Relaxed structures: Fm-3m PbS(100) on P4/nmm CaHBr(001)

4 cells of PbS(100) on 5 of CaHBr(001), with [01-1] along [120]; the film is strained by +2.1% and +2.1% in the plane and −0.5% along its normal. The learned potential PET-MAD placed the film on the substrate, for up to three pairs of terminations. DFT then relaxed up to 6 Å on each side of the interface, with the rest of the substrate held and the rest of the film rigid, and the same atoms of each slab alone.

The interface (30 Br, 30 Ca, 30 H, 32 Pb and 32 S atoms), relaxed in r2SCAN+rVV10:
154
Lattice="3.8405 7.681 0 -7.681 3.8405 0 0 0 60.48" pbc="T T F"
Br -5.762 3.845 7.645
Br -1.922 3.845 7.645
Br 1.919 3.845 7.645
Br -1.922 7.685 7.645
Br 1.919 7.685 7.645
Ca -3.842 1.923 9.001
Ca -0.001 1.923 9.001
Ca -3.842 5.763 9.001
Ca -0.001 5.763 9.001
Ca -3.842 9.604 9.001
H -0.001 0.002 10.289
H -1.927 1.922 10.288
H -3.841 3.843 10.289
H -0.001 3.843 10.289
H -5.767 5.762 10.288
H -1.927 5.762 10.288
H 1.914 5.762 10.288
H -3.841 7.683 10.289
H -0.001 7.683 10.289
H -1.927 9.603 10.288
Ca -5.767 3.843 11.582
Ca -1.926 3.843 11.582
Ca 1.914 3.843 11.582
Ca -1.926 7.683 11.582
Ca 1.914 7.683 11.582
Br -3.841 1.92 12.882
Br 0 1.92 12.882
Br -3.84 5.761 12.882
Br 0 5.761 12.882
Br -3.841 9.601 12.882
Br -5.761 3.84 15.554
Br -1.92 3.841 15.554
Br 1.92 3.841 15.554
Br -1.92 7.681 15.554
Br 1.92 7.681 15.554
Ca -3.841 1.92 16.865
Ca 0 1.92 16.865
Ca -3.84 5.761 16.865
Ca 0 5.761 16.865
Ca -3.841 9.601 16.865
H 0 0 18.158
H -1.92 1.92 18.158
H -3.841 3.84 18.158
H 0 3.84 18.158
H -5.761 5.761 18.158
H -1.92 5.761 18.158
H 1.92 5.761 18.158
H -3.841 7.681 18.158
H 0 7.681 18.158
H -1.92 9.601 18.158
Ca -5.761 3.84 19.451
Ca -1.92 3.841 19.451
Ca 1.92 3.841 19.451
Ca -1.92 7.681 19.451
Ca 1.92 7.681 19.451
Br -3.841 1.92 20.762
Br 0 1.92 20.762
Br -3.84 5.761 20.762
Br 0 5.761 20.762
Br -3.841 9.601 20.762
Br -5.761 3.84 23.434
Br -1.92 3.841 23.434
Br 1.92 3.841 23.434
Br -1.92 7.681 23.434
Br 1.92 7.681 23.434
Ca -3.84 1.92 24.75
Ca -3.841 9.598 24.747
Ca -0.005 1.922 24.751
Ca -3.839 5.762 24.75
Ca -0.003 5.761 24.751
H -1.925 1.922 26.033
H -3.84 3.844 26.035
H -0.006 3.843 26.041
H -5.765 5.761 26.028
H -1.921 5.762 26.046
H 1.918 5.76 26.037
H -3.841 7.681 26.031
H -0.002 7.679 26.042
H 3.838 7.675 26.027
H -1.917 9.599 26.032
Ca -5.765 3.84 27.312
Ca -1.93 3.84 27.344
Ca -5.761 7.676 27.322
Ca -1.924 7.687 27.337
Ca 1.925 7.681 27.324
Br -3.833 1.936 28.667
Br -0.016 1.899 28.651
Br -3.865 5.774 28.663
Br 0.003 5.76 28.669
Br -3.825 9.59 28.66
Pb -2.22 1.768 32.14
Pb -5.85 3.792 32.127
Pb -4.116 7.574 32.149
S 0.971 2.652 32.192
S -3.12 4.456 32.167
Pb -0.115 5.671 32.193
S 2.607 6.405 32.189
S -0.985 8.378 32.178
S -2.032 1.705 34.904
S -5.949 3.603 34.875
S -3.949 7.468 34.909
Pb 0.784 2.688 34.962
Pb -3.033 4.612 34.951
S -0.191 5.522 34.965
Pb 2.728 6.543 34.957
Pb -1.144 8.447 34.955
Pb -2.077 1.704 38.019
S 0.803 2.665 38.019
Pb -5.918 3.625 38.019
S -3.038 4.585 38.019
Pb -0.157 5.545 38.019
S 2.723 6.505 38.019
Pb -3.998 7.465 38.019
S -1.117 8.425 38.019
S -2.077 1.704 40.976
Pb 0.803 2.665 40.976
S -5.918 3.625 40.976
Pb -3.038 4.585 40.976
S -0.157 5.545 40.976
Pb 2.723 6.505 40.976
S -3.998 7.465 40.976
Pb -1.117 8.425 40.976
Pb -2.077 1.704 43.934
S 0.803 2.665 43.934
Pb -5.918 3.625 43.934
S -3.038 4.585 43.934
Pb -0.157 5.545 43.934
S 2.723 6.505 43.934
Pb -3.998 7.465 43.934
S -1.117 8.425 43.934
S -2.077 1.704 46.892
Pb 0.803 2.665 46.892
S -5.918 3.625 46.892
Pb -3.038 4.585 46.892
S -0.157 5.545 46.892
Pb 2.723 6.505 46.892
S -3.998 7.465 46.892
Pb -1.117 8.425 46.892
Pb -2.073 1.701 49.993
S 0.82 2.632 50.027
Pb -5.913 3.621 49.993
S -3.021 4.553 50.027
Pb -0.153 5.541 49.993
S 2.74 6.473 50.027
Pb -3.993 7.461 49.993
S -1.101 8.393 50.027
S -2.048 1.598 52.753
Pb 0.766 2.755 52.784
S -5.889 3.518 52.753
Pb -3.074 4.675 52.784
S -0.128 5.439 52.753
Pb 2.686 6.596 52.784
S -3.968 7.359 52.753
Pb -1.154 8.516 52.784

The strained slab of Fm-3m PbS(100) alone (32 Pb and 32 S atoms), relaxed in r2SCAN+rVV10:
64
Lattice="3.8405 7.681 0 -7.681 3.8405 0 0 0 34.56" pbc="T T F"
Pb -2.219 1.772 6.951
S 0.969 2.633 6.988
Pb -5.86 3.758 6.952
S -3.161 4.453 6.99
Pb -0.1 5.68 6.953
S 2.601 6.376 6.986
Pb -4.137 7.535 6.951
S -0.956 8.396 6.99
S -2.06 1.699 9.716
S -5.938 3.605 9.715
S -0.178 5.526 9.721
Pb 2.709 6.523 9.75
S -3.979 7.46 9.716
Pb 0.789 2.681 9.752
Pb -3.054 4.602 9.752
Pb -1.133 8.443 9.754
Pb -2.093 1.725 12.844
S 0.787 2.685 12.844
Pb -5.934 3.645 12.844
S -3.053 4.605 12.844
Pb -0.173 5.566 12.844
S 2.708 6.526 12.844
Pb -4.013 7.486 12.844
S -1.133 8.446 12.844
S -2.093 1.725 15.802
Pb 0.787 2.685 15.802
S -5.934 3.645 15.802
Pb -3.053 4.605 15.802
S -0.173 5.566 15.802
Pb 2.708 6.526 15.802
S -4.013 7.486 15.802
Pb -1.133 8.446 15.802
Pb -2.093 1.725 18.76
S 0.787 2.685 18.76
Pb -5.934 3.645 18.76
S -3.053 4.605 18.76
Pb -0.173 5.566 18.76
S 2.708 6.526 18.76
Pb -4.013 7.486 18.76
S -1.133 8.446 18.76
S -2.093 1.725 21.718
Pb 0.787 2.685 21.718
S -5.934 3.645 21.718
Pb -3.053 4.605 21.718
S -0.173 5.566 21.718
Pb 2.708 6.526 21.718
S -4.013 7.486 21.718
Pb -1.133 8.446 21.718
Pb -2.089 1.721 24.818
Pb -5.929 3.641 24.818
Pb -0.169 5.562 24.818
Pb -4.009 7.482 24.818
S 0.804 2.653 24.853
S -3.037 4.573 24.853
S 2.724 6.493 24.853
S -1.116 8.414 24.853
S -2.064 1.619 27.578
Pb 0.75 2.776 27.609
S -5.904 3.539 27.578
Pb -3.09 4.696 27.609
S -0.144 5.459 27.578
Pb 2.671 6.616 27.609
S -3.984 7.379 27.578
Pb -1.17 8.536 27.609
